Relaxed point defects in Al3PS5Cu2Mg (P-4)

Each is one defect in a periodic cell, named by the atoms that it adds and removes. Nearby atoms may have rearranged, and its site needn't be the most stable one. Unless it was free, the lattice is the bulk crystal's, which may come from another functional.

One interstitial P atom (Al24Cu16Mg8P9S40, charge -2, atomic moments summing to 0.6 μB), loosely relaxed in r2SCAN:
97
Lattice="7.6007 7.6007 0 -7.6007 7.6007 0 0 0 16.1218" pbc="T T T"
Al 1.882 5.673 0.049
Al -1.906 9.545 0.017
Al 1.905 9.534 0.008
Al 1.829 13.218 0.039
S -3.815 5.664 1.174
S 3.833 5.674 1.21
S -3.829 9.516 1.242
P 0.009 1.878 1.34
S 3.814 9.518 1.258
P -0.055 5.762 1.424
P 0.011 9.454 1.395
P -0.046 13.076 1.464
Cu -4.013 7.549 2.425
Cu -3.672 3.831 2.525
Cu 3.743 3.816 2.545
Cu 3.973 7.575 2.471
Al -0.053 15.089 2.624
Al -0.017 3.804 2.684
Al -0.083 7.684 2.989
Al 0.03 10.973 3.199
S 2.147 7.378 3.8
S -2.249 7.521 3.816
S 1.878 3.782 3.903
S -5.791 7.568 3.876
S 2.136 11.568 3.926
S -1.884 3.774 3.968
S 5.717 7.607 3.97
S -2.077 11.406 3.97
P 0.222 9.071 5.012
Cu 1.59 1.863 5.102
Al -1.828 1.897 5.224
Al 1.975 5.638 5.21
Al -5.638 5.759 5.24
Cu -1.868 5.752 5.235
Al -2.131 9.433 5.188
Cu 2.299 9.551 5.287
Cu -1.887 13.294 5.299
S -4.15 9.405 6.335
S 0.102 5.734 6.49
S 0.101 13.318 6.548
S -0.093 1.958 6.62
S 3.785 5.594 6.579
S -3.802 5.725 6.563
S 4.013 9.479 6.629
S -1.339 9.868 7.341
Mg 0.053 7.915 7.601
Mg -7.548 7.626 8.045
Mg -3.683 7.707 7.992
Mg -3.526 11.158 7.969
Mg -3.739 3.837 8.062
Mg 0.095 3.904 8.08
Mg 3.83 7.509 8.051
Mg -0.034 11.601 8.259
S 1.83 7.714 9.394
S 2.047 3.766 9.522
S -1.793 7.502 9.501
S -5.632 7.679 9.521
S -1.838 3.85 9.577
S 5.736 7.568 9.551
S 1.966 11.387 9.588
S -1.911 11.558 9.827
Cu 1.907 5.778 10.734
Cu -1.888 1.899 10.832
Al -1.865 5.729 10.832
Cu -5.674 5.769 10.836
Cu -1.897 9.418 10.828
Al -5.667 9.525 10.818
Al 1.909 9.478 10.8
Al 5.694 5.816 10.976
S 0.052 1.936 12.118
S -3.747 5.685 12.131
S 0.02 5.703 12.118
S -3.819 9.515 12.142
S 0.054 9.509 12.116
S 3.778 9.513 12.112
S 3.766 5.755 12.162
S 0.021 13.34 12.177
Al 0.032 0.047 13.392
Al -3.8 7.595 13.365
Al 0.017 7.611 13.366
Al 3.787 7.636 13.405
Cu 0.015 3.823 13.496
Cu 3.781 3.824 13.5
Cu 0.004 11.4 13.505
Cu 3.795 11.397 13.505
P -1.897 7.632 14.728
P 5.71 7.617 14.743
S -1.892 3.799 14.782
S 1.891 3.83 14.819
P -5.684 7.56 14.764
P 1.896 7.589 14.774
S -1.907 11.377 14.777
S 1.896 11.387 14.803
Al -1.914 1.948 16.099
Al 1.923 1.932 16.074
Al -1.908 5.681 16.084
Al -1.86 13.228 16.106

One interstitial Mg atom (Al24Cu16Mg9P8S40, charge +2), relaxed in r2SCAN:
97
Lattice="7.6007 7.6007 0 -7.6007 7.6007 0 0 0 16.1218" pbc="T T T"
S -3.797 5.588 1.24
S 3.805 5.796 1.242
S -3.826 9.508 1.297
S 3.785 9.513 1.285
P 0.001 1.911 1.36
P -0.043 5.701 1.359
P 0.023 9.508 1.352
P -0.043 13.288 1.359
Cu 3.812 3.952 2.434
Cu -3.844 7.442 2.434
Cu 3.793 7.642 2.622
Cu 3.794 11.363 2.641
Al -0.052 3.802 2.714
Al 0.004 7.608 2.708
Al 7.542 7.603 2.697
Al 0.006 11.394 2.721
Mg -3.922 9.502 3.877
S -1.924 3.786 3.987
S 1.901 3.811 3.974
S -5.702 7.588 3.964
S 1.897 7.575 3.968
S 5.672 7.618 3.98
S -1.922 7.678 4.013
S -1.918 11.329 4.021
S 1.896 11.425 3.978
Cu -1.897 5.705 5.3
Al 1.882 5.731 5.286
Cu 5.703 5.704 5.302
Cu 1.906 9.497 5.256
Al 5.662 9.503 5.261
Al 1.882 13.268 5.289
Cu 1.639 1.901 5.382
Al -1.644 9.501 5.419
S -3.853 5.692 6.527
S 3.746 5.695 6.526
S -3.702 9.508 6.466
S 3.82 9.508 6.535
S 0.039 5.702 6.567
S 0.039 13.287 6.569
S -0.165 1.909 6.661
S 0.102 9.509 6.706
Mg -3.811 7.579 8.04
Mg 3.8 7.607 8.047
Mg -0.024 3.835 8.129
Mg 3.787 3.824 8.069
Mg 0.025 7.549 8.146
Mg 3.799 11.395 8.078
Mg -0.023 15.17 8.101
Mg 0.021 11.454 8.172
S -1.927 7.538 9.535
S -5.694 7.676 9.524
S -1.923 3.849 9.6
S 1.904 3.758 9.571
S 5.676 7.529 9.555
S 1.935 7.659 9.572
S -1.928 11.44 9.579
S 1.931 11.381 9.615
Cu 1.888 5.714 10.834
Cu -5.717 5.759 10.837
Cu -1.914 9.472 10.825
Cu 5.692 9.473 10.831
Al 1.894 1.9 10.856
Al -1.925 5.71 10.873
Al 5.678 5.699 10.872
Al 1.903 9.505 10.873
S 0.013 1.926 12.124
S -3.803 5.694 12.14
S -0.03 5.683 12.13
S 3.8 5.671 12.136
S -3.826 9.522 12.125
S 0.002 9.526 12.12
S 3.784 9.518 12.135
S -0.029 13.279 12.132
Al -3.81 7.611 13.348
Al -0.01 7.608 13.341
Al 3.789 7.595 13.342
Al 7.59 7.607 13.34
Cu 0.004 3.801 13.506
Cu 3.795 3.794 13.494
Cu -0.013 11.398 13.506
Cu 3.795 11.402 13.494
P -5.708 7.577 14.734
P -1.912 7.625 14.733
P 1.888 7.584 14.723
P 5.69 7.638 14.715
S -1.906 3.781 14.785
S 1.908 3.812 14.811
S -1.921 11.391 14.81
S 1.894 11.403 14.789
Al -1.935 5.655 16.045
Al 5.665 5.691 16.046
Al 1.881 1.931 16.055
Al 1.903 5.676 16.1
Al -1.895 9.541 16.096
Al 1.948 9.532 16.069
Al 5.647 9.543 16.104
Al 1.902 13.244 16.095

One interstitial Mg atom (Al24Cu16Mg9P8S40, charge +1, atomic moments summing to 0.2 μB), relaxed in r2SCAN:
97
Lattice="7.6007 7.6007 0 -7.6007 7.6007 0 0 0 16.1218" pbc="T T T"
S -3.796 5.586 1.226
S 3.806 5.793 1.228
S -3.823 9.514 1.291
S 3.783 9.512 1.293
P 0 1.909 1.372
P -0.04 5.698 1.36
P 0.026 9.509 1.371
P -0.038 13.292 1.359
Cu 3.798 3.959 2.443
Cu -3.844 7.441 2.421
Cu 3.798 7.638 2.618
Cu 3.798 11.364 2.638
Al -0.048 3.817 2.716
Al 0.009 7.59 2.707
Al 7.549 7.587 2.699
Al 0.006 11.415 2.721
Mg -3.927 9.497 3.869
S -1.923 3.79 3.988
S 1.898 3.821 3.976
S -5.703 7.578 3.964
S 1.907 7.597 3.964
S 5.674 7.614 3.98
S -1.916 7.668 4.01
S -1.915 11.34 4.02
S 1.901 11.404 3.973
Al 5.665 9.502 5.243
Cu -1.895 5.705 5.298
Al 1.857 5.744 5.257
Cu 5.706 5.705 5.3
Cu 1.913 9.498 5.267
Al 1.857 13.257 5.26
Cu 1.635 1.9 5.37
Al -1.648 9.501 5.396
S -3.872 5.694 6.514
S 3.728 5.693 6.514
S -3.695 9.51 6.476
S 3.833 9.509 6.541
S 0.035 5.703 6.577
S 0.034 13.285 6.578
S -0.164 1.909 6.657
S 0.095 9.51 6.702
Mg -3.811 7.582 8.026
Mg 3.799 7.599 8.033
Mg -3.804 3.803 8.065
Mg -0.024 3.835 8.126
Mg 3.787 3.824 8.059
Mg 0.021 7.552 8.141
Mg -0.023 15.17 8.096
Mg 0.02 11.453 8.17
S -1.931 7.539 9.534
S -5.693 7.673 9.522
S 1.904 3.753 9.572
S -1.927 3.855 9.599
S 5.674 7.53 9.552
S 1.936 7.657 9.567
S -1.93 11.443 9.58
S 1.932 11.377 9.615
Cu 1.893 5.711 10.834
Cu -5.715 5.757 10.838
Cu -1.912 9.473 10.824
Cu 5.695 9.476 10.828
Al -1.924 5.714 10.877
Al 5.676 5.703 10.874
Al -5.702 9.495 10.86
Al 1.904 9.5 10.873
S 0.016 1.92 12.125
S -3.801 5.699 12.146
S -0.028 5.68 12.129
S 3.802 5.685 12.147
S -3.823 9.521 12.13
S 0.004 9.519 12.123
S 3.784 9.519 12.134
S -0.032 13.279 12.132
Al -3.812 7.617 13.368
Al -0.013 7.601 13.355
Al 3.792 7.61 13.365
Al 7.596 7.601 13.353
Cu 0.004 3.799 13.508
Cu 3.793 3.796 13.499
Cu -0.014 11.397 13.507
Cu 3.796 11.401 13.499
P -5.711 7.579 14.748
P -1.912 7.63 14.743
P 1.884 7.591 14.729
P 5.7 7.636 14.727
S -1.905 3.773 14.79
S 1.905 3.814 14.815
S -1.92 11.386 14.81
S 1.894 11.395 14.791
Al -1.916 5.655 16.042
Al 5.685 5.684 16.046
Al 1.883 1.933 16.064
Al 1.888 5.682 16.098
Al -1.89 9.541 16.107
Al 1.943 9.531 16.081
Al 5.65 9.539 16.117
Al 1.888 13.241 16.092

One interstitial Al atom (Al25Cu16Mg8P8S40, charge +3), loosely relaxed in r2SCAN:
97
Lattice="7.6007 7.6007 0 -7.6007 7.6007 0 0 0 16.1218" pbc="T T T"
Al 1.889 5.668 0.008
Al 1.887 13.254 0.007
S 3.677 9.518 1.211
S -3.847 5.673 1.33
S 3.753 5.706 1.334
S -3.896 9.513 1.323
P -0.063 9.509 1.343
P -0.028 1.912 1.388
P -0.071 5.694 1.371
P -0.073 13.292 1.373
Cu 3.724 3.805 2.618
Cu -3.874 7.595 2.591
Cu 3.764 7.63 2.588
Cu 5.557 9.493 2.59
Cu 3.785 11.377 2.616
Al -0.122 7.611 2.678
Al -0.12 11.39 2.694
Al 0.007 15.172 2.745
Al 0.005 3.834 2.764
S 1.881 3.825 4.025
S -5.716 7.57 4.012
S -1.982 7.619 3.969
S 1.86 7.625 3.993
S 5.661 7.602 4.045
S -1.979 11.387 3.979
S 1.857 11.374 4.002
S -1.939 3.799 4.056
Al -1.992 9.502 5.209
Al -1.883 1.898 5.328
Cu 1.832 1.892 5.339
Al 1.842 5.658 5.332
Al 1.837 9.499 5.283
Al 1.845 13.339 5.33
Cu -1.935 5.81 5.377
Cu -1.936 13.2 5.381
S -0.046 9.506 6.543
S 3.725 9.504 6.539
S -0.102 1.905 6.638
S -3.892 5.67 6.56
S -0.001 5.699 6.595
S 3.707 5.711 6.561
S -3.776 9.508 6.552
S 0.002 13.283 6.594
Mg 3.742 3.794 8.102
Mg 3.736 7.543 8.145
Mg -3.858 7.603 8.067
Mg -0.058 7.556 8.141
Mg 7.556 7.585 8.125
Mg -0.045 3.811 8.155
Mg -0.058 11.444 8.171
Mg 3.737 11.455 8.173
S -1.956 3.823 9.612
S 1.861 3.767 9.609
S -1.972 7.538 9.553
S 5.644 7.535 9.567
S -5.737 7.669 9.559
S 1.839 7.684 9.573
S -1.97 11.424 9.602
S 1.839 11.36 9.62
Cu 1.839 5.738 10.844
Cu 1.84 13.345 10.846
Al 1.85 1.9 10.887
Al -1.964 5.701 10.882
Al 5.642 5.692 10.887
Cu -1.955 9.458 10.86
Al 1.833 9.505 10.917
Cu 5.648 9.458 10.87
S -3.847 5.686 12.137
S -0.078 5.676 12.135
S 3.753 5.68 12.134
S -3.869 9.52 12.148
S -0.072 13.276 12.142
S -0.035 1.919 12.154
S -0.054 9.514 12.167
S 3.729 9.517 12.152
Al -3.862 7.6 13.359
Al -0.079 7.583 13.369
Al 3.736 7.593 13.353
Al 7.552 7.593 13.36
Cu -0.055 3.802 13.511
Cu 3.722 3.802 13.504
Cu -0.095 11.403 13.52
Cu 3.736 11.408 13.498
P 1.834 7.568 14.733
P 5.641 7.609 14.728
S -1.966 3.814 14.798
S 1.839 3.818 14.825
P -5.753 7.566 14.753
P -1.978 7.623 14.758
S -1.991 11.404 14.826
S 1.833 11.431 14.787
Al 1.794 9.541 16.001
Al 5.612 9.546 16.03
Al 1.91 1.929 16.053
Al -2.007 5.674 16.095
Al 5.591 5.676 16.096
Al -2.041 9.548 16.117

One interstitial Al atom (Al25Cu16Mg8P8S40, charge +2, atomic moments summing to 0.3 μB), loosely relaxed in r2SCAN:
97
Lattice="7.6007 7.6007 0 -7.6007 7.6007 0 0 0 16.1218" pbc="T T T"
Al 1.87 5.666 0.031
Al 1.87 13.255 0.026
S 3.681 9.513 1.216
S -3.842 5.694 1.315
S 3.76 5.685 1.315
S -3.881 9.513 1.309
P -0.054 9.511 1.324
P -0.029 1.907 1.382
P -0.071 5.737 1.412
P -0.07 13.25 1.411
Cu -3.787 3.8 2.595
Cu 3.732 3.798 2.622
Cu -3.867 7.604 2.602
Cu 3.812 7.6 2.574
Cu 5.572 9.504 2.609
Al 0.01 15.161 2.744
Al 0.01 3.84 2.758
Al -0.06 7.686 2.766
Al -0.06 11.316 2.783
S 1.883 3.773 4.022
S 1.936 7.477 3.982
S -5.715 7.628 4.014
S -1.98 7.613 3.979
S 5.667 7.597 4.045
S -1.979 11.393 3.988
S 1.934 11.526 3.99
S -1.93 3.804 4.055
Al 1.534 9.502 5.024
Al -1.926 9.503 5.217
Al 1.879 5.598 5.334
Al -5.721 5.803 5.333
Al 5.628 9.5 5.335
Cu 1.802 1.898 5.379
Cu -1.911 5.806 5.385
Cu -1.913 13.203 5.389
S 3.571 9.506 6.407
S -3.769 9.509 6.543
S -0.164 1.907 6.638
S -3.865 5.696 6.58
S 0.027 5.685 6.603
S 3.734 5.687 6.582
S -0.088 9.507 6.648
S 0.03 13.298 6.603
Mg 3.755 3.775 8.106
Mg -3.847 7.624 8.071
Mg 3.714 7.602 8.061
Mg 7.544 7.595 8.122
Mg 3.712 11.398 8.092
Mg -0.057 3.803 8.154
Mg -0.049 7.543 8.155
Mg -0.05 11.456 8.185
S 5.611 7.542 9.54
S -1.991 3.821 9.589
S 1.858 3.76 9.608
S -1.969 7.537 9.571
S -5.741 7.674 9.559
S 1.861 7.674 9.575
S -1.965 11.429 9.622
S 1.859 11.36 9.624
Cu 1.834 5.73 10.846
Cu 1.838 13.347 10.843
Al 1.844 1.899 10.89
Al -1.977 5.69 10.875
Al 5.626 5.709 10.878
Cu -1.955 9.46 10.875
Al 1.844 9.5 10.909
Cu 5.645 9.46 10.852
S -3.853 5.681 12.14
S -0.087 5.67 12.132
S 3.747 5.681 12.14
S -0.082 13.285 12.132
S -0.044 1.916 12.153
S -3.878 9.511 12.158
S -0.041 9.517 12.166
S 3.736 9.512 12.156
Al -3.863 7.589 13.37
Al -0.075 7.582 13.365
Al 3.737 7.59 13.364
Al 7.545 7.593 13.367
Cu -0.06 3.801 13.514
Cu 3.717 3.8 13.508
Cu -0.086 11.412 13.518
Cu 3.743 11.402 13.503
P 1.834 7.556 14.735
P 5.64 7.602 14.743
S -1.965 3.822 14.81
S 1.834 3.822 14.828
P -5.761 7.57 14.757
P -1.97 7.619 14.752
S -1.988 11.405 14.814
S 1.839 11.436 14.79
Al 1.793 9.539 15.999
Al 5.612 9.547 16.038
Al 1.914 1.934 16.06
Al -1.985 5.685 16.115
Al 5.617 5.661 16.114
Al -2.019 9.549 16.109

S in place of one Cu atom (Al24Cu15Mg8P8S41, charge +1), loosely relaxed in r2SCAN:
96
Lattice="7.6007 7.6007 0 -7.6007 7.6007 0 0 0 16.1218" pbc="T T T"
Al -5.644 9.444 0.011
Al -1.933 9.541 0.028
Al 1.929 13.259 0.038
Al 1.94 5.696 0.066
Al -1.96 5.777 0.071
Al 5.667 9.406 0.08
S 3.83 5.7 1.318
S -3.803 9.505 1.319
S 3.781 9.506 1.307
P 0.03 1.904 1.377
S -3.821 5.715 1.352
P -0.022 5.699 1.397
P 0.024 9.499 1.37
P -0.028 13.286 1.372
Cu -3.8 3.8 2.63
Cu 3.803 3.803 2.627
Cu -3.803 7.618 2.646
Cu 3.804 7.6 2.62
Al -0.002 3.8 2.777
Al 0.006 7.608 2.771
Al 0.001 11.394 2.758
Al 0 15.186 2.757
S -1.916 3.773 3.984
S 1.918 3.813 3.981
S -5.693 7.581 3.989
S -1.911 7.618 3.989
S 1.925 7.583 3.985
S 5.685 7.616 3.977
S -1.913 11.384 3.977
S 1.916 11.41 3.976
Al -1.891 1.894 5.264
Cu 1.863 1.9 5.3
Cu -1.861 5.695 5.298
Al 1.898 5.694 5.259
Al -1.888 9.508 5.256
Cu 1.879 9.5 5.3
Cu -1.873 13.299 5.297
Al 1.893 13.288 5.255
S -3.835 5.672 6.509
S 3.761 5.681 6.525
S -3.76 9.515 6.507
S 3.844 9.499 6.526
S -0.063 1.903 6.58
S 0.069 5.684 6.577
S -0.056 9.507 6.57
S 0.063 13.282 6.567
Mg -3.802 7.596 7.966
Mg 0.002 7.599 8.04
Mg 3.82 7.589 8.007
Mg -3.795 11.389 8.046
Mg 3.809 11.391 8.042
Mg 0.011 15.187 8.047
Mg 0.008 3.793 8.086
Mg 0.011 11.395 8.075
S 5.7 7.519 9.52
S -5.663 7.61 9.496
S -1.928 7.572 9.491
S 1.923 7.671 9.516
S 1.92 3.728 9.575
S -1.907 3.834 9.576
S 1.92 11.343 9.571
S -1.899 11.43 9.566
Cu -5.699 5.704 10.818
Al -1.93 5.733 10.774
Cu 1.943 5.734 10.758
Al -5.702 9.431 10.819
Cu 5.733 9.448 10.815
Cu -1.888 9.478 10.823
Al 1.904 9.494 10.847
Al -1.877 13.291 10.827
S 0.009 5.849 11.954
S 0.052 1.8 12.068
S -3.764 5.686 12.119
S 3.838 5.675 12.11
S -3.814 9.492 12.112
S 0.025 9.547 12.134
S 3.798 9.5 12.115
S -0.008 13.239 12.125
Al 3.805 7.589 13.348
Al 0.023 15.168 13.322
Al -3.795 7.599 13.358
Al -0.004 7.636 13.358
Cu -3.771 11.382 13.486
Cu -0.002 11.4 13.533
Cu 3.719 11.394 13.453
S -0.239 4.316 14.15
P -5.69 7.541 14.736
P -1.904 7.642 14.744
P 1.908 7.563 14.732
P 5.708 7.597 14.717
S -1.917 11.391 14.807
S 1.905 11.401 14.824
S 2.058 3.79 14.9
S -2.138 3.812 14.965
Al 5.662 5.672 16.104
Al 1.933 9.504 16.099

S in place of one Mg atom (Al24Cu16Mg7P8S41, charge -2), loosely relaxed in r2SCAN:
96
Lattice="7.6007 7.6007 0 -7.6007 7.6007 0 0 0 16.1218" pbc="T T T"
Al 1.934 5.637 0.023
Al -1.942 9.543 0.018
Al 5.676 9.524 0.03
Al 1.934 13.241 0.021
S -3.791 5.672 1.306
S 3.809 5.676 1.319
S -3.82 9.505 1.301
P 0.034 9.501 1.329
S 3.791 9.505 1.301
P 0.039 1.899 1.365
P -0.03 5.667 1.369
P -0.014 13.273 1.377
Cu 3.78 3.785 2.644
Cu -3.815 7.591 2.593
Cu 3.803 7.601 2.608
Cu 3.794 11.388 2.634
Al -7.571 7.591 2.737
Al -0.029 7.604 2.7
Al -0.014 3.779 2.776
Al 0.031 11.367 2.752
S -1.927 7.615 3.926
S 1.872 7.628 3.902
S -1.881 11.316 3.931
S -1.933 3.743 4
S 1.887 3.8 3.991
S -5.679 7.544 3.979
S 5.721 7.654 3.952
S 1.926 11.4 4.007
Cu -1.663 13.257 5.132
Cu -1.956 5.71 5.246
Al 1.833 5.738 5.197
Al -1.888 1.887 5.338
Cu -5.662 9.452 5.323
Al -1.92 9.459 5.289
Cu 1.922 9.472 5.341
Al 1.906 13.28 5.297
S 3.874 5.916 6.048
S -0.027 5.774 6.477
S -3.719 9.526 6.511
S -0.017 1.937 6.596
S -3.846 5.679 6.573
S 3.86 9.406 6.623
S -0.044 9.514 6.568
S 0.081 13.295 6.61
S 3.046 4.87 7.777
Mg 0.414 3.928 8.013
Mg -3.796 7.695 8.003
Mg -0.014 0.034 8.089
Mg -3.733 3.752 8.083
Mg 3.7 7.276 8.094
Mg -0.015 7.613 8.057
Mg -0.096 11.377 8.141
S -1.76 3.849 9.497
S -1.917 7.522 9.549
S 5.665 7.495 9.538
S -5.688 7.655 9.551
S 1.839 7.687 9.609
S -1.915 11.378 9.646
S 1.922 11.355 9.565
S 1.862 3.771 9.894
Cu -1.879 1.89 10.764
Cu -5.703 5.71 10.823
Al -1.879 5.667 10.814
Al -1.888 13.217 10.821
Al -5.699 9.461 10.918
Cu -1.862 9.458 10.862
Al 1.894 9.523 10.872
Cu 1.87 5.794 10.969
S -3.767 5.651 12.112
S 3.806 9.517 12.12
S -0.008 13.267 12.149
S -0.012 1.854 12.179
S -0.068 5.68 12.202
S 3.849 5.69 12.164
S -3.799 9.458 12.182
S 0.036 9.516 12.19
Al 3.816 7.599 13.349
Al -3.782 7.549 13.364
Al -0.005 7.597 13.391
Al -0.009 15.156 13.391
Cu -0.012 3.755 13.523
Cu -3.799 11.384 13.494
Cu -0.001 11.407 13.535
Cu 3.809 11.388 13.495
P 1.919 7.553 14.746
S -1.914 3.768 14.83
S 1.907 3.796 14.811
P -5.685 7.547 14.751
P -1.908 7.612 14.777
P 5.69 7.61 14.771
S -1.916 11.391 14.825
S 1.921 11.399 14.816
Al -1.942 5.649 16.105
Al 5.656 5.657 16.117
Al -5.653 9.517 16.085
Al 1.955 9.511 16.081

S in place of one Mg atom (Al24Cu16Mg7P8S41, charge -4), loosely relaxed in r2SCAN:
96
Lattice="7.6007 7.6007 0 -7.6007 7.6007 0 0 0 16.1218" pbc="T T T"
Al -1.84 9.565 0.066
Al 1.907 13.279 0.106
S -3.801 9.491 1.233
S 3.842 9.47 1.192
P 0.023 1.916 1.334
S -3.736 5.703 1.291
S 3.82 5.713 1.272
P 0.019 5.734 1.358
P 0.076 9.639 1.466
P -0.034 13.293 1.48
Cu -3.585 3.738 2.479
Cu 3.686 3.782 2.513
Cu -3.729 7.626 2.574
Cu 3.771 7.621 2.585
Al 0.008 3.817 2.72
Al 0.018 7.668 2.712
Al 0.013 0.041 2.768
Al 0.056 11.561 3.15
S -5.602 7.655 3.91
S 5.654 7.719 3.927
S -2.09 11.25 3.886
S 2.224 11.316 3.858
S -1.859 3.781 3.998
S 1.893 3.832 3.964
S -1.884 7.605 3.978
S 1.903 7.596 3.981
Al -5.555 5.668 5.053
Cu 5.39 5.727 5.098
Cu -1.89 5.699 5.31
Al 1.835 5.708 5.269
Al -1.915 9.485 5.29
Al -1.81 1.901 5.354
Cu 1.852 1.939 5.352
Cu 1.95 9.523 5.358
S 0.007 12.857 5.62
S -3.86 5.748 6.542
S 3.64 5.777 6.539
S -0.029 1.741 6.616
S 0.024 5.672 6.608
S 3.924 9.434 6.648
S -3.753 9.573 6.573
S -0.055 9.552 6.573
Mg -0.199 11.733 7.927
Mg 0.078 3.648 8.03
Mg 3.773 11.413 8.039
Mg 0.071 7.638 8.057
Mg -3.932 7.671 8.087
Mg -3.604 11.544 8.124
Mg 4.267 7.568 8.366
S -1.321 13.829 8.431
S 1.964 3.788 9.547
S -1.874 3.903 9.521
S -1.905 7.481 9.465
S -5.814 7.732 9.509
S 1.985 7.742 9.53
S 1.816 11.45 9.455
S -1.864 11.056 9.711
Al -1.79 13.233 10.587
Al -1.871 5.725 10.835
Cu -5.662 5.828 10.761
Cu 2 5.779 10.826
S 5.159 7.799 10.814
Al -5.647 9.488 10.803
Al 1.867 9.627 10.806
Cu -1.924 9.212 10.96
Cu -1.908 2.357 11.129
S 3.854 5.415 12.134
S -3.754 5.731 12.114
S 0.018 5.718 12.106
S 0.038 13.223 12.092
S 0.149 1.987 12.21
S -3.825 9.459 12.201
S 0.018 9.491 12.16
S 3.556 9.849 12.283
Al 4.014 7.595 12.844
Al 0.023 15.158 13.275
Al -3.779 7.581 13.405
Al 0.088 7.6 13.393
Cu 0.023 3.879 13.519
Cu 0.005 11.402 13.503
Cu -3.803 11.302 13.572
Cu -3.862 4.038 13.656
P 2.074 7.587 14.615
P 5.696 7.604 14.618
S -1.887 3.834 14.812
P -5.706 7.536 14.754
P -1.848 7.655 14.757
S 1.905 3.822 14.852
S -1.88 11.394 14.852
S 1.85 11.452 14.911
Al -1.896 1.902 16.026
Al -1.893 5.707 16.092
Al 1.965 5.737 16.068
Al 5.693 5.705 16.084
Al -5.664 9.513 16.062
Al 1.927 9.485 16.07

S in place of one Mg atom (Al24Cu16Mg7P8S41, charge -1, atomic moments summing to 0.8 μB), loosely relaxed in r2SCAN:
96
Lattice="7.6007 7.6007 0 -7.6007 7.6007 0 0 0 16.1218" pbc="T T T"
Al 1.93 5.642 0.02
Al -1.938 9.538 0.015
Al 5.671 9.525 0.021
Al 1.94 13.238 0.024
S -3.787 5.677 1.313
S 3.807 5.681 1.311
S -3.813 9.501 1.301
P 0.03 9.505 1.341
S 3.793 9.506 1.303
P 0.033 1.895 1.358
P -0.033 5.672 1.369
P -0.013 13.276 1.375
Cu 3.789 3.79 2.623
Cu -3.802 7.594 2.606
Cu 3.805 7.599 2.602
Cu 3.802 11.39 2.636
Al -7.569 7.592 2.732
Al -0.032 7.606 2.707
Al -0.016 3.777 2.759
Al 0.03 11.377 2.755
S 1.883 7.627 3.909
S -1.892 11.336 3.942
S -1.922 3.755 4.004
S 1.895 3.786 3.969
S -5.675 7.554 3.983
S -1.921 7.617 3.959
S 5.717 7.646 3.951
S 1.931 11.402 4.005
Al 1.836 5.722 5.141
Cu -1.674 13.27 5.157
Al -1.882 1.888 5.318
Al -5.682 5.684 5.288
Cu -1.902 5.706 5.279
Cu -5.65 9.449 5.332
Al -1.924 9.48 5.295
Cu 1.917 9.48 5.338
S 3.868 5.887 6.107
S 0.045 5.732 6.517
S -3.731 9.579 6.535
S -0.024 1.916 6.591
S -3.832 5.7 6.569
S 3.864 9.424 6.604
S -0.046 9.515 6.567
S 0.093 13.29 6.611
S 3.105 4.867 7.829
Mg -0.017 7.615 8.047
Mg -3.803 7.711 8.009
Mg 0 0.021 8.092
Mg -3.756 3.768 8.071
Mg 0.282 3.851 8.068
Mg 3.759 7.37 8.097
Mg -0.09 11.376 8.134
S -1.804 3.835 9.522
S -1.914 7.526 9.543
S 5.688 7.506 9.555
S -5.683 7.644 9.56
S 1.856 7.684 9.578
S 1.911 11.349 9.565
S -1.953 11.396 9.612
S 1.877 3.721 9.842
Cu -1.886 1.886 10.802
Cu -5.702 5.701 10.829
Al -1.89 5.673 10.819
Cu -1.888 9.489 10.828
Al -1.894 13.227 10.832
Cu 1.856 5.745 10.882
Al -5.704 9.433 10.94
Al 1.893 9.515 10.867
S -3.768 5.652 12.116
S 3.827 5.688 12.142
S 3.791 9.512 12.126
S -0.013 13.262 12.146
S -0.011 1.862 12.19
S -0.054 5.679 12.174
S -3.805 9.461 12.192
S 0.015 9.515 12.162
Al -3.787 7.546 13.376
Al -0.003 7.596 13.384
Al 3.807 7.592 13.352
Al -0.011 15.153 13.395
Cu -0.006 3.775 13.526
Cu -3.799 11.394 13.498
Cu 0.001 11.397 13.527
Cu 3.806 11.388 13.499
P 1.913 7.56 14.748
S -1.911 3.771 14.823
S 1.91 3.798 14.814
P -5.691 7.545 14.755
P -1.9 7.608 14.767
P 5.684 7.605 14.765
S -1.913 11.386 14.821
S 1.916 11.398 14.814
Al -1.945 5.649 16.104
Al -5.651 9.516 16.087
Al 1.954 9.516 16.088
Al -1.944 13.254 16.113
